Relaxed point defects in BeAl2SiN4 (I-42m)

Each is one defect in a periodic cell, named by the atoms that it adds and removes. Nearby atoms may have rearranged, and its site needn't be the most stable one. Unless it was free, the lattice is the bulk crystal's, which may come from another functional.

Al in place of one N atom (Al25Be12N47Si12, charge -1, atomic moments summing to 0.4 μB), loosely relaxed in r2SCAN:
96
Lattice="-6.3304 -6.3304 -4.2229 6.3304 -6.3304 -4.2229 4.2203 -4.2203 8.4458" pbc="T T T"
Al 0.106 -10.603 -6.559
N -0.959 -9.489 -5.204
N 3.246 -9.419 -5.214
Al 0.06 -10.983 -4.26
Si -4.245 -8.409 -4.268
Be 2.33 -10.453 -4.212
Si -0.002 -8.363 -4.217
Si 4.266 -8.405 -4.22
Be -2.139 -6.323 -4.215
Be 2.138 -6.333 -4.2
N 5.284 -9.468 -3.271
N 5.222 -5.26 -3.323
N 3.225 -11.598 -3.238
N 0.971 -9.461 -3.195
N -1.037 -7.397 -3.228
N 3.217 -7.406 -3.212
N -3.213 -5.258 -3.239
N 1.025 -5.254 -3.24
N -1.273 -11.242 -2.995
Al 2.05 -12.65 -2.189
Al 6.398 -8.43 -2.154
Al 4.254 -10.517 -2.114
Al -2.133 -8.412 -2.093
Al 2.134 -8.429 -2.091
Al 0.001 -6.318 -2.099
Al -2.122 -4.236 -2.119
Al 2.117 -4.236 -2.123
Al -4.391 -6.326 -2.047
Al 4.305 -6.319 -2.047
Al -0.065 -10.464 -1.877
N 3.106 -13.711 -1.013
N 1.065 -11.592 -0.966
N 5.306 -11.552 -0.999
N 3.109 -9.56 -0.99
N 5.187 -7.586 -1.014
N -3.096 -7.317 -0.983
N 1.089 -7.35 -0.981
N -1.065 -5.282 -0.99
N 3.143 -5.289 -0.973
N 1.092 -3.15 -1.024
N -1.117 -9.414 -0.85
Si 6.671 -6.815 -0.335
Be 4.219 -12.637 -0.051
Si 2.114 -10.575 0.01
Si 6.327 -10.548 0.005
Be 4.196 -8.49 -0.003
Si -2.091 -6.311 -0.006
Si 2.126 -6.328 0.009
Be 0.011 -4.208 -0.018
Be -0.017 -8.389 0.058
Be 4.027 -4.169 0.12
N 1.048 -1.061 0.845
N 5.319 -13.662 0.868
N -1.074 -11.582 0.99
N 3.143 -11.598 0.992
N 7.345 -11.575 1.003
N 5.277 -9.555 1.003
N 1.104 -9.522 0.992
N -1.073 -7.312 1.018
N 3.155 -7.341 1.001
N 1.103 -5.296 0.987
N 3.059 -3.059 1.006
N 7.438 -7.59 1.064
Al 2.133 -12.699 2.105
Al 6.323 -12.677 2.106
Al 4.213 -10.566 2.117
Al 0.013 -10.547 2.105
Al 8.416 -10.54 2.119
Al 6.299 -8.491 2.139
Al -2.118 -8.406 2.112
Al 2.133 -8.429 2.109
Al 0.016 -6.303 2.126
Al 4.228 -6.266 2.116
Al 2.117 -4.221 2.13
N 1.057 -11.645 3.204
N 5.262 -11.629 3.245
N 3.195 -9.474 3.237
N -1.009 -9.44 3.199
N 1.059 -7.4 3.222
N 5.24 -7.404 3.23
N 1.035 -3.23 3.234
N 7.376 -9.498 3.264
N 3.171 -5.24 3.294
Be -2.107 -10.55 4.163
Si 0.025 -8.431 4.193
Si 4.214 -8.438 4.22
Si 8.419 -8.436 4.186
Be 2.111 -6.314 4.234
Be 6.324 -6.341 4.231
Be 2.15 -2.159 4.24
Si 4.199 -4.208 4.272
N 3.188 -7.422 5.211
N 7.413 -7.423 5.209
N 3.197 -3.2 5.252
Al 4.217 -6.337 6.325
N 3.144 -5.285 7.427

Al in place of one N atom (Al25Be12N47Si12, charge -3, atomic moments summing to 0.3 μB), loosely relaxed in r2SCAN:
96
Lattice="-6.3304 -6.3304 -4.2229 6.3304 -6.3304 -4.2229 4.2203 -4.2203 8.4458" pbc="T T T"
Al 0.148 -10.711 -6.587
N -0.981 -9.464 -5.173
N 3.267 -9.417 -5.207
Al 0.1 -10.972 -4.285
Si -4.24 -8.418 -4.27
Be 2.307 -10.495 -4.229
Si -0.009 -8.351 -4.202
Si 4.275 -8.399 -4.207
Be -2.121 -6.314 -4.208
Be 2.149 -6.337 -4.199
N 5.185 -5.244 -3.376
N 5.298 -9.472 -3.273
N -3.153 -5.255 -3.251
N 3.267 -11.594 -3.232
N -3.263 -9.388 -3.21
N -1.05 -7.374 -3.215
N 3.238 -7.39 -3.2
N 1.031 -5.252 -3.238
N 0.948 -9.388 -3.14
N -1.266 -11.253 -3
Al 1.993 -12.606 -2.266
Al 4.261 -10.509 -2.114
Al -2.142 -8.391 -2.085
Al 2.142 -8.407 -2.087
Al 6.41 -8.44 -2.145
Al -4.424 -6.269 -2.08
Al 0.008 -6.317 -2.097
Al -2.108 -4.232 -2.116
Al 2.136 -4.245 -2.127
Al 4.376 -6.283 -2.009
Al -0.057 -10.459 -1.899
N 3.075 -13.686 -1.052
N 1.054 -11.587 -0.955
N 5.307 -11.553 -0.998
N 3.097 -9.568 -0.99
N 5.168 -7.65 -1.01
N -3.106 -7.297 -0.979
N 1.095 -7.339 -0.965
N -1.05 -5.28 -0.988
N 3.149 -5.285 -0.962
N 1.102 -3.162 -1.035
N -1.124 -9.416 -0.854
Si 6.632 -6.801 -0.361
Be 4.206 -12.636 -0.053
Si 2.104 -10.579 0.014
Si 6.331 -10.564 0.011
Be 4.189 -8.522 -0.006
Si -2.082 -6.305 -0.003
Si 2.134 -6.321 0.015
Be 0.011 -4.209 -0.016
Be -0.019 -8.392 0.059
Be 4.057 -4.163 0.12
N 1.051 -1.093 0.839
N 5.293 -13.642 0.867
N -1.074 -11.582 0.992
N 3.136 -11.598 0.992
N 7.34 -11.594 1.016
N 5.27 -9.573 1.002
N 1.103 -9.516 0.998
N 7.408 -7.61 1.044
N -1.069 -7.322 1.017
N 3.153 -7.344 1.01
N 1.104 -5.3 0.998
Al 2.142 -12.704 2.114
Al 6.298 -12.709 2.129
Al 4.213 -10.579 2.118
Al 0.012 -10.546 2.106
Al 8.413 -10.546 2.122
Al 6.286 -8.498 2.125
Al -2.132 -8.401 2.111
Al 2.127 -8.428 2.122
Al 0.013 -6.313 2.135
Al 4.234 -6.263 2.113
Al 2.127 -4.227 2.127
N 1.055 -11.641 3.203
N 3.208 -9.471 3.228
N 7.358 -9.5 3.246
N -1.016 -9.443 3.181
N 1.043 -7.414 3.239
N 5.241 -7.404 3.227
N 1.042 -3.254 3.234
N 5.264 -11.622 3.255
N 3.172 -5.248 3.297
Be -2.094 -10.534 4.178
Si -0.01 -8.46 4.237
Si 4.221 -8.438 4.22
Si 8.404 -8.422 4.155
Be 2.106 -6.323 4.243
Be 6.332 -6.336 4.232
Be 2.123 -2.152 4.231
Si 4.201 -4.209 4.27
N 3.201 -7.416 5.211
N 7.411 -7.412 5.202
N 3.194 -3.203 5.249
Al 4.224 -6.335 6.332
N 3.151 -5.285 7.428

Al in place of one Be atom (Al25Be11N48Si12, charge +1), loosely relaxed in r2SCAN:
96
Lattice="-6.3304 -6.3304 -4.2229 6.3304 -6.3304 -4.2229 4.2203 -4.2203 8.4458" pbc="T T T"
Al 0.004 -10.524 -6.307
N 1.023 -11.637 -5.218
N -1.032 -9.457 -5.207
N 3.182 -9.479 -5.218
Be -2.105 -10.552 -4.219
Be 2.106 -10.552 -4.221
Si -4.19 -8.468 -4.23
Si 4.19 -8.471 -4.218
Si -0.001 -8.433 -4.219
N -1.025 -11.634 -3.239
N 3.194 -11.634 -3.241
N -3.182 -9.475 -3.232
N 1.026 -9.467 -3.239
N 5.247 -9.465 -3.239
N -1.028 -7.408 -3.234
N 3.196 -7.414 -3.24
N -3.198 -5.248 -3.24
N 1.028 -5.248 -3.24
N 5.215 -5.217 -3.206
Al 2.107 -12.657 -2.12
Al 0.001 -10.551 -2.115
Al 4.217 -10.555 -2.114
Al 6.324 -8.472 -2.081
Al -2.1 -8.442 -2.109
Al 2.105 -8.442 -2.111
Al -4.192 -6.325 -2.082
Al 0.002 -6.328 -2.114
Al 4.19 -6.336 -2.083
Al -2.108 -4.223 -2.117
Al 2.106 -4.222 -2.116
N 3.136 -13.749 -0.994
N 1.085 -11.578 -0.993
N 5.3 -11.582 -0.994
N -1.078 -9.524 -0.988
N 3.14 -9.523 -0.996
N -3.126 -7.362 -0.982
N 1.085 -7.353 -0.991
N 5.304 -7.357 -0.995
N -1.08 -5.297 -0.993
N 3.129 -5.294 -0.984
N 1.084 -3.132 -0.989
Be -0.001 -12.658 -0.01
Be 4.217 -12.656 -0.006
Si 2.117 -10.551 -0.01
Si 6.323 -10.559 -0.003
Si -2.107 -10.55 -0.007
Be 0.008 -8.437 -0.009
Be 4.214 -8.444 -0.001
Si -2.101 -6.324 -0.004
Si 2.106 -6.327 0.001
Si 6.329 -6.332 0
Be 0.002 -4.223 -0.002
N 5.301 -13.75 0.981
N 3.138 -11.58 0.982
N 7.348 -11.59 0.979
N 1.095 -9.518 0.976
N 5.302 -9.526 0.983
N 3.139 -7.353 0.982
N 7.358 -7.359 0.982
N -1.072 -7.347 0.978
N 1.083 -5.297 0.987
N 1.113 -1.115 1.021
Al 2.113 -12.656 2.107
Al 6.323 -12.661 2.11
Al 0.03 -10.555 2.075
Al 4.219 -10.552 2.106
Al 8.41 -10.545 2.075
Al -2.115 -8.41 2.073
Al 2.12 -8.439 2.103
Al 6.324 -8.439 2.103
Al 0.005 -6.323 2.106
Al 4.222 -6.33 2.107
Al 2.116 -4.226 2.113
N 1.023 -11.632 3.234
N 5.247 -11.634 3.232
N 3.192 -9.472 3.229
N 7.416 -9.467 3.23
N -0.998 -9.437 3.195
N 1.038 -7.405 3.226
N 5.247 -7.414 3.23
N 3.198 -5.249 3.236
N 1.032 -3.206 3.241
Be 2.116 -10.55 4.22
Be 6.323 -10.55 4.219
Si 0.029 -8.413 4.223
Si 4.222 -8.448 4.211
Si 8.409 -8.411 4.211
Be 2.117 -6.33 4.213
Be 2.109 -2.11 4.222
N 3.189 -7.423 5.199
N 7.403 -7.402 5.21
N 5.246 -5.245 5.211
N 3.196 -3.196 5.211
Al 4.227 -6.359 6.299
N 3.105 -5.335 7.42
Al 4.22 -4.221 8.442

Si in place of one N atom (Al24Be12N47Si13, charge +1), loosely relaxed in r2SCAN:
96
Lattice="-6.3304 -6.3304 -4.2229 6.3304 -6.3304 -4.2229 4.2203 -4.2203 8.4458" pbc="T T T"
Al -0.156 -10.362 -6.511
N -1.191 -9.403 -5.249
N 3.387 -9.389 -5.236
Si 1.045 -11.019 -4.702
Be 2.982 -10.649 -4.284
Si -0.124 -8.417 -4.288
Si -4.252 -8.39 -4.189
Si 4.323 -8.361 -4.2
Be 2.094 -6.344 -4.212
N 0.876 -9.592 -3.366
N 5.186 -5.23 -3.257
N 5.294 -9.426 -3.201
N -1.072 -7.41 -3.232
N 3.191 -7.429 -3.239
N 1.012 -5.257 -3.232
N -3.176 -5.192 -3.249
N 3.419 -11.695 -3.121
N -5.242 -7.323 -3.148
Al 2.089 -8.504 -2.184
Al -2.03 -4.208 -2.17
Al 2.109 -12.655 -2.136
Al -0.108 -10.606 -2.08
Al -2.145 -8.443 -2.099
Al -0.004 -6.351 -2.129
Al -4.126 -6.251 -2.079
Al 4.195 -6.316 -2.093
Al 2.075 -4.208 -2.102
Al 4.319 -10.518 -2.032
Al 6.354 -8.398 -2.049
N 3.106 -13.742 -0.991
N 1.06 -11.578 -1.024
N 5.353 -11.573 -0.957
N -1.118 -9.519 -0.982
N 3.11 -9.541 -1.02
N 1.071 -7.411 -1.04
N 5.248 -7.371 -0.951
N -1.078 -5.317 -0.988
N 3.09 -5.306 -0.99
N 1.069 -3.102 -0.964
N -3.134 -7.344 -0.941
Be 4.231 -16.818 0.02
Be 4.224 -12.619 -0.032
Si 2.082 -10.557 -0.027
Si 6.349 -10.554 0.042
Be 0.006 -8.481 -0.003
Be 4.168 -8.459 0.011
Be 8.418 -8.452 0.04
Si -2.01 -6.404 0.03
Si 2.08 -6.363 -0.019
Be 0.022 -4.203 0.018
Be 4.11 -4.218 0.01
Si 6.168 -6.417 0.181
N 5.295 -13.661 0.911
N -1.098 -11.56 0.975
N 3.102 -11.576 0.967
N 7.367 -11.577 1.036
N -3.15 -9.508 1.009
N 1.067 -9.543 0.975
N 5.273 -9.54 0.995
N -1.018 -7.423 1.003
N 3.09 -7.388 0.985
N 1.071 -5.315 0.976
N 3.084 -3.11 1.009
N 7.32 -7.425 1.053
N 5.117 -5.319 1.079
Al 6.34 -12.681 2.136
Al 1.995 -12.597 2.073
Al 4.193 -10.57 2.101
Al -0.041 -10.52 2.107
Al 8.444 -10.536 2.139
Al 2.084 -8.469 2.109
Al 6.285 -8.485 2.149
Al -2.12 -8.435 2.13
Al 0.016 -6.337 2.125
Al 2.077 -4.219 2.12
Al 4.1 -6.366 2.178
N 5.214 -11.666 3.238
N 0.97 -11.585 3.249
N 3.181 -9.48 3.236
N 1.05 -7.406 3.238
N 5.213 -7.423 3.232
N 7.371 -9.496 3.253
N -1.033 -9.438 3.254
N 3.133 -5.237 3.275
N 1.026 -3.184 3.27
Be 2.084 -10.531 4.205
Si 4.215 -8.453 4.22
Si -0.003 -8.4 4.21
Si 8.376 -8.429 4.2
Be 2.098 -6.313 4.244
Be 6.288 -6.332 4.205
Si 4.182 -4.21 4.235
N 3.228 -7.39 5.196
N 7.35 -7.398 5.188
Al 4.227 -6.301 6.336
N 3.208 -5.228 7.483

Si in place of one N atom (Al24Be12N47Si13, charge +3), loosely relaxed in r2SCAN:
96
Lattice="-6.3304 -6.3304 -4.2229 6.3304 -6.3304 -4.2229 4.2203 -4.2203 8.4458" pbc="T T T"
Al -0.02 -10.45 -6.512
N 3.358 -9.298 -5.286
N -1.006 -9.546 -5.226
Si 1.375 -11.308 -4.448
Si -0.013 -8.459 -4.287
Si 4.365 -8.303 -4.256
Be 2.102 -6.353 -4.211
Be 2.737 -9.88 -3.949
N 3.019 -11.565 -3.385
N 1.091 -9.64 -3.373
N -3.147 -5.207 -3.307
N 5.238 -9.447 -3.244
N -1.004 -7.481 -3.249
N 3.215 -7.45 -3.222
N 1.012 -5.281 -3.241
N 5.27 -5.274 -3.241
Al -4.119 -6.356 -2.31
Al -2.077 -4.19 -2.159
Al 2.046 -12.73 -2.069
Al -0.065 -10.615 -2.068
Al 4.251 -10.519 -2.073
Al -2.133 -8.471 -2.137
Al 6.344 -8.422 -2.094
Al -0.014 -6.35 -2.131
Al 4.233 -6.32 -2.081
Al 2.088 -4.248 -2.12
Al 2.134 -8.414 -2.043
N 3.132 -13.76 -0.99
N 1.063 -11.603 -0.995
N 5.285 -11.587 -1.019
N 3.112 -9.559 -0.993
N -1.097 -9.511 -1.001
N 1.052 -7.379 -0.998
N 5.299 -7.365 -0.956
N -3.207 -7.327 -1.023
N -1.108 -5.3 -1.02
N 3.118 -5.324 -0.99
N 1.062 -3.149 -1.005
Si -2.121 -6.336 -0.08
Be 4.206 -12.646 -0.036
Si 2.081 -10.585 0.006
Si 6.32 -10.551 -0.014
Be -0.021 -8.458 -0.02
Be 4.185 -8.477 0.041
Be 8.396 -8.492 0.014
Si 2.093 -6.343 0.001
Be 4.158 -4.275 0.022
Be 0.01 -4.228 -0.026
Si 2.096 -2.135 -0.03
Si 6.167 -6.499 0.259
N 5.349 -13.701 0.927
N -1.077 -11.581 0.956
N 3.12 -11.612 0.979
N 7.361 -11.553 0.96
N 5.27 -9.558 0.983
N -3.14 -9.506 0.962
N 1.064 -9.537 0.967
N 3.112 -7.389 0.978
N -1.148 -7.312 0.965
N 1.066 -5.304 0.962
N 3.11 -3.15 0.973
N 1.065 -1.072 0.963
N 7.324 -7.513 1.09
N 5.157 -5.339 1.088
Al 2.082 -12.693 2.093
Al 6.357 -12.619 2.068
Al -0.006 -10.563 2.092
Al 4.196 -10.583 2.101
Al 8.452 -10.535 2.08
Al 2.093 -8.469 2.094
Al -2.117 -8.441 2.093
Al -0.009 -6.328 2.076
Al 2.088 -4.232 2.104
Al 6.282 -8.554 2.192
Al 4.118 -6.383 2.192
N 1.026 -11.655 3.225
N 5.25 -11.667 3.226
N 3.184 -9.495 3.22
N -1.006 -9.446 3.209
N 1.04 -7.389 3.187
N 5.226 -7.45 3.244
N 1.008 -3.195 3.222
N 7.413 -9.538 3.274
N 3.153 -5.238 3.257
Be 2.13 -10.564 4.16
Be -2.066 -10.513 4.175
Si 4.204 -8.471 4.222
Si 8.424 -8.468 4.218
Si 0.029 -8.408 4.157
Be 6.301 -6.363 4.222
Be 2.103 -6.312 4.205
Si 4.205 -4.224 4.219
N 7.399 -7.451 5.205
N 3.202 -7.404 5.178
Al 4.239 -6.328 6.292
N 3.236 -5.214 7.421

Si in place of one N atom (Al24Be12N47Si13, charge +5), loosely relaxed in r2SCAN:
96
Lattice="-6.3304 -6.3304 -4.2229 6.3304 -6.3304 -4.2229 4.2203 -4.2203 8.4458" pbc="T T T"
Al -0.129 -10.373 -6.753
N -0.922 -9.526 -5.192
N 3.222 -9.439 -5.206
Si 0.105 -10.692 -4.341
Si 4.267 -8.402 -4.219
Si 0.008 -8.244 -4.223
Be 2.118 -6.309 -4.203
Be 2.531 -10.365 -4.065
N 0.961 -9.56 -3.291
N 5.208 -5.294 -3.282
N -0.936 -11.617 -3.248
N 3.182 -11.616 -3.237
N 5.244 -9.473 -3.244
N -1.04 -7.396 -3.215
N 3.17 -7.435 -3.232
N 1.022 -5.257 -3.235
N -3.188 -5.206 -3.232
Al -4.092 -6.432 -2.267
Al 2.128 -12.667 -2.087
Al 4.262 -10.546 -2.086
Al 6.344 -8.482 -2.146
Al -2.122 -8.445 -2.094
Al 2.148 -8.42 -2.051
Al 0.001 -6.301 -2.081
Al 4.188 -6.333 -2.127
Al -2.079 -4.201 -2.116
Al 2.078 -4.224 -2.115
Al -0.004 -10.556 -1.847
N 3.14 -13.752 -0.968
N 5.317 -11.574 -0.989
N 3.126 -9.557 -0.985
N 1.071 -7.374 -0.99
N 5.264 -7.413 -1.032
N -3.175 -7.334 -0.979
N -1.092 -5.294 -0.982
N 3.127 -5.308 -0.984
N 1.075 -3.137 -0.989
N 1.109 -11.621 -0.939
N -1.113 -9.487 -0.945
Be 4.241 -12.594 -0.052
Si 2.124 -10.566 0.036
Si 6.346 -10.55 -0.001
Be 4.164 -8.511 0.023
Be -0.007 -8.414 0.039
Si -2.094 -6.326 -0.003
Si 2.091 -6.342 0.013
Be 0 -4.223 -0.003
Be 3.934 -4.22 0.001
Si 2.089 -2.115 -0.024
Si 6.187 -6.68 0.129
N 5.378 -13.679 0.935
N -1.077 -11.573 0.987
N 3.162 -11.602 1.011
N 7.374 -11.564 0.983
N -3.146 -9.509 1
N 1.094 -9.529 0.988
N 5.298 -9.512 0.974
N 3.166 -7.355 0.975
N 7.38 -7.415 1.022
N -1.094 -7.345 0.992
N 1.084 -5.303 0.98
N 3.124 -3.132 0.988
N 1.062 -1.074 0.979
Al 2.047 -12.621 2.072
Al 6.37 -12.628 2.104
Al 8.449 -10.551 2.109
Al -0.005 -10.539 2.112
Al 4.222 -10.524 2.099
Al -2.102 -8.44 2.115
Al 2.116 -8.443 2.106
Al 0.008 -6.328 2.106
Al 2.087 -4.23 2.124
Al 6.306 -8.506 2.168
Al 4.152 -6.373 2.194
N 5.27 -11.602 3.225
N -1.015 -9.456 3.247
N 3.194 -9.471 3.236
N 7.397 -9.5 3.244
N 1.058 -7.399 3.213
N 5.258 -7.411 3.24
N 3.201 -5.221 3.236
N 1.031 -3.18 3.235
N 1.041 -11.636 3.25
Be 2.12 -10.52 4.193
Si 8.391 -8.451 4.182
Si 0.041 -8.418 4.175
Si 4.211 -8.443 4.235
Be 2.108 -6.328 4.228
Be 2.13 -2.167 4.219
Be 6.313 -6.347 4.256
Si 4.197 -4.213 4.264
N 3.196 -7.402 5.203
N 7.419 -7.44 5.23
Al 4.221 -6.325 6.326
N 3.155 -5.287 7.455
Be 4.227 -4.232 8.399

Si in place of one N atom (Al24Be12N47Si13, charge -1), loosely relaxed in r2SCAN:
96
Lattice="-6.3304 -6.3304 -4.2229 6.3304 -6.3304 -4.2229 4.2203 -4.2203 8.4458" pbc="T T T"
Al -0.129 -10.394 -6.495
Si 1.168 -11.477 -5.153
N -1.112 -9.393 -5.215
N 3.28 -9.363 -5.189
Si -0.019 -8.435 -4.22
Si 4.274 -8.37 -4.198
Be 2.102 -6.348 -4.208
Be 2.333 -10.307 -4.02
N -3.124 -5.236 -3.331
N 5.183 -5.229 -3.29
N 5.27 -9.426 -3.212
N -1.047 -7.402 -3.23
N 3.208 -7.385 -3.205
N 1.006 -5.265 -3.229
N 3.284 -11.621 -3.145
N 1.012 -9.364 -3.145
Al -4.076 -6.45 -2.264
Al 2.087 -12.649 -2.137
Al -0.006 -10.563 -2.129
Al 4.259 -10.506 -2.071
Al -2.081 -8.476 -2.106
Al 2.113 -8.381 -2.061
Al 6.347 -8.397 -2.072
Al -0.023 -6.331 -2.095
Al 4.244 -6.301 -2.079
Al -2.145 -4.223 -2.086
Al 2.098 -4.239 -2.123
N 3.103 -13.736 -0.999
N 1.065 -11.581 -0.994
N 5.325 -11.54 -0.978
N -1.076 -9.546 -0.975
N 3.114 -9.517 -0.97
N -3.072 -7.419 -0.974
N -1.097 -5.295 -0.973
N 3.128 -5.292 -0.976
N 1.073 -3.162 -1.01
N 5.208 -7.432 -0.941
N 1.069 -7.323 -0.949
Be 4.224 -12.618 -0.043
Si 2.083 -10.552 -0.009
Si 6.336 -10.538 0.027
Be 4.173 -8.467 0.018
Be -0.012 -8.44 0.016
Be 8.433 -8.438 0.027
Si -2.11 -6.329 0.016
Si 2.099 -6.305 0.025
Be -0.01 -4.203 0.01
Be 4.203 -4.221 0.015
Si 2.098 -2.144 -0.026
Si 6.209 -6.429 0.113
N 5.297 -13.651 0.887
N 1.081 -1.13 0.937
N 3.112 -11.575 0.974
N 7.353 -11.571 1.013
N -3.138 -9.52 1.01
N 1.066 -9.529 0.994
N 5.275 -9.539 1.004
N -1.076 -7.357 1.008
N 3.104 -7.354 1.012
N 1.075 -5.274 1.006
N 3.125 -3.138 0.996
N 7.319 -7.443 1.078
N 5.191 -5.317 1.076
Al 6.318 -12.675 2.13
Al 2.054 -12.627 2.095
Al 4.206 -10.574 2.109
Al -0.031 -10.54 2.116
Al 8.436 -10.545 2.127
Al -2.123 -8.424 2.123
Al 2.092 -8.447 2.118
Al -0.006 -6.311 2.121
Al 2.096 -4.199 2.136
Al 6.279 -8.483 2.161
Al 4.152 -6.339 2.179
N 0.987 -11.627 3.222
N 5.234 -11.644 3.239
N 3.196 -9.476 3.219
N 7.369 -9.498 3.247
N -1.035 -9.448 3.239
N 1.033 -7.393 3.225
N 5.211 -7.423 3.264
N 3.151 -5.234 3.28
N 1.028 -3.172 3.266
Be -2.097 -10.522 4.222
Be 2.123 -10.536 4.191
Si 4.191 -8.454 4.241
Si 0.002 -8.42 4.21
Si 8.387 -8.436 4.189
Be 2.089 -6.32 4.245
Be 6.304 -6.326 4.219
Si 4.209 -4.215 4.239
N 3.175 -7.419 5.228
N 7.379 -7.408 5.197
N 5.233 -5.25 5.216
Al 4.207 -6.333 6.338
N 3.18 -5.255 7.467

Si in place of one N atom (Al24Be12N47Si13, charge +2, atomic moments summing to 0.6 μB), loosely relaxed in r2SCAN:
96
Lattice="-6.3304 -6.3304 -4.2229 6.3304 -6.3304 -4.2229 4.2203 -4.2203 8.4458" pbc="T T T"
N -1.023 -11.592 -7.422
Al 0.029 -10.456 -6.409
N 3.28 -9.3 -5.254
N -0.994 -9.498 -5.194
Si 1.587 -11.713 -4.728
Si -0.021 -8.398 -4.226
Si 4.302 -8.336 -4.224
Be 2.114 -6.342 -4.197
Be 2.283 -9.873 -4.118
N 3 -11.659 -3.394
N 5.233 -9.46 -3.252
N -3.12 -5.209 -3.348
N 1.019 -9.368 -3.18
N -1.059 -7.402 -3.242
N 3.217 -7.403 -3.205
N 1.008 -5.268 -3.237
Al -4.034 -6.461 -2.425
Al 2.041 -12.746 -2.056
Al -0.007 -10.565 -2.107
Al 4.185 -10.522 -2.138
Al -2.098 -8.496 -2.144
Al 6.334 -8.443 -2.111
Al -0.021 -6.323 -2.114
Al 4.242 -6.318 -2.073
Al -2.118 -4.183 -2.134
Al 2.102 -4.25 -2.128
Al 2.116 -8.365 -2.031
N 3.145 -13.765 -0.98
N 1.07 -11.596 -0.996
N 5.256 -11.569 -1.039
N -1.081 -9.524 -0.993
N 3.105 -9.544 -0.998
N -3.16 -7.385 -1.03
N 5.271 -7.412 -0.963
N 1.051 -7.326 -0.959
N -1.125 -5.29 -1.002
N 3.137 -5.306 -0.982
N 1.064 -3.171 -1.022
Si -2.103 -6.366 -0.071
Si 2.103 -2.171 -0.055
Be 4.202 -12.647 -0.031
Si 2.089 -10.573 0
Si 6.301 -10.543 -0.026
Be 4.182 -8.481 0.019
Be 8.397 -8.525 0.026
Be -0.003 -8.448 -0.01
Si 2.101 -6.314 0.016
Be 4.204 -4.263 0.012
Be -0.002 -4.216 -0.015
Si 6.189 -6.527 0.204
N 5.348 -13.709 0.945
N 1.068 -1.127 0.924
N 3.122 -11.604 0.979
N 7.351 -11.544 0.951
N 5.272 -9.55 0.987
N -3.132 -9.522 0.975
N 1.072 -9.532 0.975
N 3.123 -7.365 0.984
N -1.129 -7.33 0.977
N 1.067 -5.282 0.977
N 3.128 -3.159 0.968
N 7.327 -7.529 1.104
N 5.234 -5.338 1.058
Al 2.105 -12.691 2.105
Al 6.335 -12.592 2.065
Al 0.001 -10.565 2.098
Al 4.193 -10.568 2.097
Al 8.449 -10.546 2.093
Al -2.112 -8.45 2.102
Al 2.098 -8.446 2.093
Al -0.014 -6.31 2.081
Al 2.099 -4.225 2.111
Al 6.284 -8.556 2.209
Al 4.163 -6.362 2.171
N 1.026 -11.662 3.221
N 5.239 -11.634 3.229
N -1.007 -9.456 3.217
N 3.191 -9.472 3.21
N 1.029 -7.378 3.188
N 3.171 -5.24 3.249
N 1.012 -3.195 3.223
N 7.431 -9.53 3.29
N 5.232 -7.439 3.257
Be -2.075 -10.537 4.188
Be 2.148 -10.537 4.157
Si 4.198 -8.455 4.229
Si 8.454 -8.471 4.242
Si 0.025 -8.408 4.161
Be 6.312 -6.352 4.225
Be 2.101 -6.308 4.203
Si 4.22 -4.227 4.219
N 3.183 -7.4 5.198
N 7.42 -7.446 5.211
N 5.254 -5.254 5.193
Al 4.227 -6.329 6.309
N 3.201 -5.244 7.443
